Relaxed surfaces of Zn4V2O9 (P21)

Miller indices refer to the conventional cell with roughly a = 9.7 Å, b = 8.2 Å, c = 10.3 Å, beta = 116.8°. A slab's termination, or an adsorbate's site, needn't be the most stable one. Unless it was free, the lattice is the bulk crystal's, which may come from another functional.

A (110) slab (72 O, 16 V and 32 Zn atoms), relaxed in r2SCAN with the first 49 atoms held:
120
Lattice="10.3262 0 0 4.4301 11.8331 0 0 0 27.6111" pbc="T T F"
Zn 2.053 0.229 11.572
O 5.868 10.24 11.584
O 3.366 8.968 11.799
O 8.889 3.967 11.922
O 8.674 0.61 12.038
V 4.768 1.94 12.018
O 5.747 5.922 11.973
V 12.37 7.939 12.233
O 7.788 7.736 12.438
O 0.769 1.723 12.463
Zn 3.864 5.104 12.632
O 3.778 3.139 12.821
Zn 10.892 10.887 12.758
O 11.175 8.908 13.011
O 5.628 0.899 13.086
Zn 4.805 9.63 13.142
O 10.211 6.337 13.188
O 2.716 6.677 13.233
V 6.549 6.797 13.182
V 9.724 0.938 13.291
O 2.952 0.594 13.456
O 9.01 10.184 13.539
Zn 9.361 8.19 13.647
Zn 8.273 3.854 13.741
Zn 2.162 2.418 13.848
O 5.473 7.948 13.931
O 4.545 11.374 14.02
O 1.652 4.299 14.146
O 7.374 5.716 14.208
O 9.153 2.085 14.423
O 12.04 11.401 14.362
O 6.574 3.134 14.537
O 4.698 5.33 14.492
V 10.928 5.532 14.543
V 8.207 11.343 14.479
O 13.426 9.012 14.826
Zn 6.528 1.205 14.92
Zn 3.799 7.144 14.898
O 9.557 4.663 15.281
O 6.968 10.548 15.376
V 5.558 4.206 15.474
O 8.836 7.837 15.539
O 1.49 1.806 15.646
V 12.713 10.333 15.567
O 4.854 0.194 15.669
O 11.499 6.6 15.75
Zn 5.395 11.731 15.896
Zn 10.319 2.995 16.084
Zn 8.164 6.007 16.051
O 10.274 1.094 7.387
O 8.883 4.457 7.637
O 7.703 7.156 7.681
O 5.912 10.433 7.791
Zn 9.38 2.667 7.972
Zn 6.898 8.82 8.312
V 5.005 11.728 8.436
V 8.233 5.781 8.524
O 12.159 5.827 8.464
O 10.678 9.238 8.518
O 9.283 11.806 8.462
O 2.958 3.201 8.746
Zn 11.057 7.388 9.003
Zn 3.519 1.361 9.051
V 9.81 10.453 9.351
O 14.004 11.021 9.371
V 2.393 4.618 9.511
O 6.923 5.132 9.47
O 1.578 0.715 9.564
O 8.707 2.16 9.729
O 9.421 6.337 9.663
O 5.73 8.1 9.758
O 8.336 9.626 9.77
Zn 5.355 6.227 10.078
Zn 8.105 0.296 10.209
Zn 4.476 9.497 10.287
O 3.679 5.293 10.49
Zn 7.494 3.572 10.601
O 11.374 4.194 10.563
O 10.905 11.05 10.641
O 3.784 0.986 10.95
O 11.677 7.252 10.865
O 5.856 2.735 11.031
Zn 10.17 2.702 11.007
Zn 7.167 8.922 11.101
Zn 10.071 5.563 11.393
O 4.433 3.246 16.217
O 13.885 11.163 16.52
Zn 7.647 9.119 16.56
O 11.494 9.788 16.576
O 6.525 4.959 16.65
O 3.693 6.77 16.89
Zn 10.318 8.303 16.868
Zn 2.832 2.519 17.013
O 6.169 8.048 17.022
O 6.868 1.062 17.061
Zn 12.385 5.816 17.388
O 1.614 3.959 17.522
Zn 9.689 11.648 17.505
O 9.419 2.505 17.694
O 9.038 9.787 17.797
O 5.702 11.432 17.936
O 8.452 5.896 18.04
V 4.892 7.525 17.998
O 3.646 1.015 18.061
O 10.971 7.021 18.244
V 7.962 1.725 18.271
Zn 14.164 10.795 18.479
Zn 6.752 4.858 18.632
O 4.201 8.897 18.75
V 2.355 0.365 19.043
O 5.494 6.304 19.03
O 7.155 3 19.084
Zn 10.869 3.302 19.053
O 8.522 0.383 19.162
V 9.659 6.37 19.185
Zn 8.386 9.387 19.604
O 1.513 1.698 19.686
O 10.188 4.938 19.92
O 8.99 7.668 20.108
O 7.44 10.975 20.063

A (001) slab (72 O, 16 V and 32 Zn atoms), relaxed in r2SCAN:
120
Lattice="8.1349 0 0 0 9.6681 0 0 0 35.2899" pbc="T T F"
O 1.855 1.459 7.209
O 5.649 4.854 7.24
O 4.458 1.434 8.164
V 2.773 1.309 8.489
V 5.924 4.612 8.773
O 6.966 3.185 9.063
Zn 6.014 1.504 9.25
O 2.496 9.356 9.26
O 6.647 6.033 9.549
O 4.398 4.469 9.709
O 2.216 2.467 9.796
Zn 0.369 2.768 10.201
Zn 0.964 9.31 10.449
O 7.672 0.894 10.46
Zn 3.883 9.287 10.631
O 4.918 1.204 10.95
Zn 3.81 2.954 10.9
Zn 4.979 5.893 10.967
Zn 7.945 6.052 10.95
O 3.875 7.449 11.418
O 1.02 7.48 11.363
O 7.968 4.186 11.657
O 2.393 0.062 11.919
Zn 6.492 0.882 12.041
O 5.136 4.074 12.152
O 6.466 6.581 12.206
V 2.43 7.204 12.42
O 2.673 2.677 12.679
V 6.666 3.921 12.84
O 2.402 5.584 12.791
V 2.564 1.077 13.269
O 6.448 9.093 13.269
O 6.86 2.291 13.361
V 6.496 7.486 13.662
O 2.462 8.014 13.925
Zn 2.467 4.097 14.022
O 1.149 0.873 14.174
O 3.933 0.798 14.327
O 6.659 4.856 14.268
O 5.081 7.127 14.614
O 7.934 7.265 14.632
Zn 7.932 2.044 15.066
Zn 0.993 8.713 15.239
O 0.949 3.679 15.262
Zn 4.014 8.63 15.254
O 3.767 3.933 15.463
Zn 0.043 5.442 15.483
Zn 5.031 5.372 15.577
Zn 4.475 2.093 15.714
O 7.917 0.32 16.236
O 6.313 2.548 16.25
O 1.561 6.235 16.471
O 2.505 8.813 16.57
O 5.265 9.506 16.564
Zn 2.08 3.478 16.85
O 6.685 5.212 16.906
O 3.052 1.815 17.189
O 4.296 6.511 17.193
V 6.713 9.588 17.39
V 6.751 3.562 17.591
V 2.684 6.311 17.699
V 2.645 0.285 17.9
O 0.229 3.362 18.097
O 7.119 8.057 18.101
O 2.618 4.661 18.384
Zn 6.147 6.394 18.44
O 1.198 0.367 18.726
O 6.572 1.06 18.719
O 5.628 3.637 18.818
O 2.245 7.325 19.04
O 3.85 9.553 19.054
Zn 0.408 7.78 19.576
Zn 0.963 4.501 19.713
Zn 4.11 4.431 19.807
O 7.834 5.94 19.827
Zn 8.082 1.243 20.036
O 5.016 6.194 20.028
Zn 5.061 1.16 20.051
Zn 3.865 7.829 20.224
O 3.867 2.608 20.658
O 1.013 2.746 20.676
O 2.591 5.017 21.022
O 8.001 9.075 20.963
O 5.217 8.999 21.115
Zn 6.534 5.776 21.268
O 6.529 1.859 21.365
V 2.429 2.386 21.628
O 2.792 7.582 21.929
O 2.381 0.78 22.021
V 6.631 8.795 22.021
V 2.599 5.952 22.45
O 6.469 4.288 22.498
O 6.741 7.195 22.611
V 6.498 2.669 22.87
O 2.398 3.291 23.083
O 1.069 5.799 23.138
Zn 2.424 8.99 23.249
O 6.461 0.143 23.371
O 3.9 5.686 23.632
O 5.088 2.393 23.927
O 7.943 2.424 23.872
Zn 3.877 3.821 24.34
Zn 0.911 3.98 24.323
O 0.85 8.669 24.34
Zn 7.878 6.919 24.39
Zn 7.951 0.586 24.659
Zn 5.032 0.563 24.841
O 3.605 8.978 24.83
Zn 4.437 7.104 25.089
O 6.283 7.406 25.493
O 0.33 5.403 25.581
O 2.58 3.84 25.741
O 6.563 0.517 26.03
Zn 1.946 8.369 26.04
O 2.899 6.688 26.226
V 1.856 5.26 26.517
V 6.841 8.564 26.801
O 0.39 8.439 27.126
O 1.582 5.019 28.05
O 5.923 8.413 28.081

A (011) slab (72 O, 16 V and 32 Zn atoms), relaxed in r2SCAN with the first 56 atoms held:
120
Lattice="9.6681 0 0 -4.7317 12.2645 0 0 0 27.8142" pbc="T T F"
Zn 8.186 3.472 11.575
O 3.884 2.944 11.723
O 1.033 7.208 11.741
Zn 0.917 9.143 11.693
O -3.153 9.177 11.797
O 8.635 1.293 11.933
Zn 3.664 0.932 11.986
Zn 2.865 6.549 12.107
Zn 6.004 7.199 12.105
O 5.074 5.436 12.187
V 3.919 9.696 12.333
O -0.625 10.055 12.34
O -2.568 11.962 12.291
O 6.537 3.066 12.545
Zn 6.803 1.008 12.632
V 1.376 3.647 12.566
Zn -0.433 6.336 12.629
O 4.127 7.984 12.6
V 5.001 3.847 12.713
V -2.222 10.3 12.712
O 2.29 10.041 12.779
Zn 0.433 0.516 12.906
O -0.265 4.209 12.982
O 2.395 4.93 13.127
O 4.866 10.755 13.274
O 1.589 2.18 13.418
O -2.163 7.044 13.368
O 4.594 1.062 13.746
O 7.273 0.19 14.361
O 4.604 3.884 14.39
O -2.393 10.134 14.446
O 0.07 6.214 14.684
Zn 2.016 10.47 14.75
Zn -0.506 4.305 15.049
O 0.823 8.857 15.047
O 0.265 0.421 15.059
Zn 2.921 4.782 15.144
V -2.51 6.826 15.069
Zn 5.442 10.622 15.212
O 2.646 6.791 15.333
O 5.561 7.225 15.267
V 4.667 0.732 15.386
O 7.329 5.124 15.441
O 8.364 2.567 15.526
V 8.292 0.901 15.568
Zn 1.482 1.906 15.622
V 1.017 7.275 15.622
O 0.332 11.327 15.552
O 1.296 3.848 15.827
Zn -0.97 9.806 15.776
O 3.64 9.905 15.76
Zn 5.906 3.844 15.927
O 3.131 0.992 16.142
O -1.578 7.87 16.074
Zn 4.019 7.977 16.095
O 5.784 1.823 16.164
O 2.549 0.449 7.31
O 4.252 6.87 7.775
O 7.215 5.485 8.274
O 0.127 11.499 8.635
V 2.196 0.127 8.826
O 5.647 2.026 8.803
Zn 6.606 3.723 8.831
O 0.217 5.845 8.848
O 0.633 0.697 9.101
Zn -0.674 9.806 9.078
O 4.79 4.491 9.177
V 4.531 6.269 9.219
O -1.407 8.024 9.189
O -2.487 10.582 9.158
O 2.624 12.192 9.233
V -1.46 6.333 9.328
V 5.674 0.443 9.464
Zn 0.229 4.05 9.456
Zn 2.605 10.335 9.547
O 8.286 3.057 9.655
Zn 1.317 7.18 9.719
O 1.169 9.141 9.687
Zn 3.903 2.913 9.752
O 3.3 1.101 9.888
Zn 6.084 9.216 9.872
Zn 8.737 1.102 10.008
O 5.733 7.301 10.036
O 3.048 6.454 10.119
O 4.149 9.955 10.604
O 1.377 3.522 10.852
O -1.545 5.69 10.931
O 5.562 0.389 11.206
O 4.213 4.776 16.744
O -3.359 10.417 16.91
O 8.083 0.291 17.15
O 0.74 7.248 17.342
O -0.622 4.631 17.537
Zn 3.515 10.3 17.73
Zn 1.056 3.855 17.832
O -0.785 9.765 17.787
O 1.151 1.908 17.854
O 6.521 3.607 17.92
O 4.023 8.104 18.027
Zn -1.305 7.938 18.093
Zn 5.746 1.911 18.237
Zn 2.975 1.166 18.297
Zn -0.06 0.65 18.37
V 3.885 4.528 18.442
Zn 2.197 7.837 18.392
O 5.172 0.145 18.532
V 7.739 4.705 18.613
O -2.345 6.473 18.621
O 1.865 9.796 18.564
V -3.273 10.502 18.606
O 3.964 2.775 18.745
O 2.291 5.062 18.666
V 0.337 10.683 18.855
Zn 5.558 7.275 18.951
O 4.758 11.128 18.997
O -2.278 11.772 19.111
O -3.075 8.954 19.289
O 4.826 5.526 19.408
O -1.456 4.147 20.034
O -0.041 10.353 20.356

A (11-2) slab (108 O, 24 V and 48 Zn atoms), relaxed in r2SCAN with the first 65 atoms held:
180
Lattice="12.6352 0 0 -1.4603 13.1398 0 0 0 27.7133" pbc="T T F"
Zn 5.303 1.179 11.645
Zn 4.375 7.98 11.628
O 3.043 4.386 11.737
O 10.159 11.431 11.742
O 10.454 5.627 11.783
O 5.514 6.271 11.976
O 0.806 0.263 12.245
Zn 4.946 4.364 12.189
O 0.192 7.001 12.235
Zn -0.625 8.87 12.199
O 4.82 12.656 12.298
Zn 0.203 2.234 12.386
O 3.559 0.631 12.523
O 7.787 7.738 12.52
O 0.122 4.22 12.557
Zn 3.909 10.931 12.561
Zn 7.154 9.718 12.737
O 8.317 1.249 12.784
O 11.016 1.612 12.788
O 5.819 2.719 12.803
V 11.882 5.633 12.762
O 2.792 7.751 12.781
O 5.184 9.416 12.788
V 11.306 11.93 12.83
O -0.151 10.64 12.918
Zn 7.768 3.185 13.017
V 6.73 6.574 13.246
O 7.235 11.68 13.241
O 10.506 8.233 13.345
V 6.134 12.961 13.371
O 7.406 5.067 13.478
Zn 2.326 4.256 13.682
O 1.737 2.377 13.805
V 2.755 0.971 13.975
V 2.005 7.489 14.228
O 9.331 3.283 14.332
O 4.187 4.536 14.305
O 3.148 10.717 14.331
V 10.368 1.874 14.391
O 11.393 5.694 14.414
O 8.422 9.691 14.35
Zn 1.226 10.679 14.382
O 10.531 12.062 14.393
O 1.503 5.852 14.492
O 5.856 7.182 14.583
O 0.805 8.644 14.611
Zn 4.595 9.013 14.615
O 0.569 12.685 14.564
Zn 5.124 2.878 14.665
V 9.519 8.404 14.686
Zn 8.661 11.627 14.857
O 9.617 0.466 15.04
O 5.433 13.017 14.968
O 8.755 6.881 15.062
O 3.934 1.391 15.16
Zn 9.639 5.047 15.165
O 11.665 2.246 15.355
O 3.301 7.724 15.431
Zn 4.508 5.937 15.583
Zn 4.092 11.777 15.715
Zn 0.066 5.633 15.993
Zn -0.862 12.434 15.976
O 6.382 2.745 16.09
O 10.441 8.84 16.085
O 5.216 10.081 16.131
O 3.579 0.895 7.352
O 2.888 7.127 7.398
O 10.904 1.846 7.629
Zn 9.883 3.38 7.858
O 10.139 8.3 7.873
O 4.666 9.102 8.037
Zn 9.185 9.892 8.041
O 0.315 3.54 8.142
O 7.347 9.541 8.117
O 5.565 2.628 8.191
O 4.461 12.817 8.182
O 8.069 3.301 8.335
O -0.638 10.091 8.326
Zn 4.039 10.911 8.267
Zn 10.424 0.222 8.406
V 4.764 1.051 8.39
Zn 4.806 4.354 8.392
O 5.254 6.18 8.408
O -0.127 7.256 8.444
V 4.024 7.532 8.428
O 10.438 5.071 8.508
Zn 9.4 6.724 8.488
O 2.184 10.537 8.526
Zn -0.221 5.355 8.59
O 9.605 11.597 8.666
O 0.199 0.634 8.873
V 12.261 2.231 8.939
V 11.639 8.583 8.989
Zn -1.069 11.866 8.953
O 3.074 3.91 9.057
V 6.497 9.609 9.581
Zn 5.893 12.839 9.623
V 7.144 3.018 9.724
O 5.453 10.983 9.797
O 9.267 0.113 9.999
O 4.069 1.005 10.014
Zn 6.473 6.258 10.029
O 8.407 6.304 10.02
V 1.477 10.525 10.031
O 1.037 5.379 10.11
O 3.258 7.552 10.056
O 6.762 1.434 10.238
O 11.124 2.643 10.162
O 6.034 4.245 10.236
O 5.911 8.15 10.202
O 0.447 11.94 10.158
V 2.077 4.017 10.358
Zn 9.642 4.666 10.352
O 0.58 9.004 10.41
O 10.721 8.444 10.498
O 1.24 2.448 10.574
Zn 8.704 11.616 10.574
Zn 1.503 7.225 10.74
Zn 2.313 0.614 10.825
O 7.729 9.99 10.787
O 8.473 3.264 10.98
O 2.681 10.667 11.153
Zn 9.697 1.598 11.282
Zn 9.393 7.392 11.498
O 0.302 10.763 16.369
Zn -0.267 8.907 16.459
O 7.6 11.458 16.618
Zn 8.182 0.13 16.669
O 8.304 4.751 16.745
Zn 0.247 2.327 16.796
O 1.024 4.076 16.767
O 10.931 4.947 16.838
O 2.451 12.248 16.785
Zn 7.578 6.647 16.856
O 7.6 8.636 16.984
O 1.384 0.788 17.119
Zn 3.371 1.034 17.143
O 3.044 5.753 17.067
O 5.728 6.149 17.131
O 0.49 7.208 17.105
V 6.646 10.062 17.145
O 8.729 1.927 17.173
V 7.537 3.213 17.199
O 10.227 12.289 17.17
O 3.42 2.994 17.435
Zn 2.472 7.593 17.387
O 5.055 12.706 17.49
O 2.104 9.459 17.727
V 1.607 11.075 17.713
V 2.456 4.337 17.821
Zn 9.497 8.689 17.997
V 10.066 5.212 18.294
O 9.221 6.736 18.276
Zn 10.063 1.92 18.621
V 9.326 11.966 18.59
O 12.043 2.136 18.683
O 6.78 3.28 18.681
O 11.407 8.897 18.738
O 6.02 10.119 18.681
Zn 0.481 0.379 18.769
O 4.491 1.071 18.843
V 5.022 6.284 18.771
Zn -0.486 7.192 18.769
O 3.908 7.73 18.805
O 8.908 10.349 18.816
O 9.673 0.047 18.94
Zn 4.914 2.952 18.932
O 0.555 11.676 18.929
O 9.556 3.79 19.031
Zn 4.167 9.596 18.96
V 4.144 12.808 18.965
O 3.243 11.246 19.116
Zn -0.142 3.889 19.248
O 4.279 4.758 19.2
O 1.667 4.389 19.341
O 11.497 5.543 19.373
Zn -0.972 10.586 19.384
O 6.242 6.584 19.736
O 10.681 12.191 19.783
O 5.117 13.028 20.194
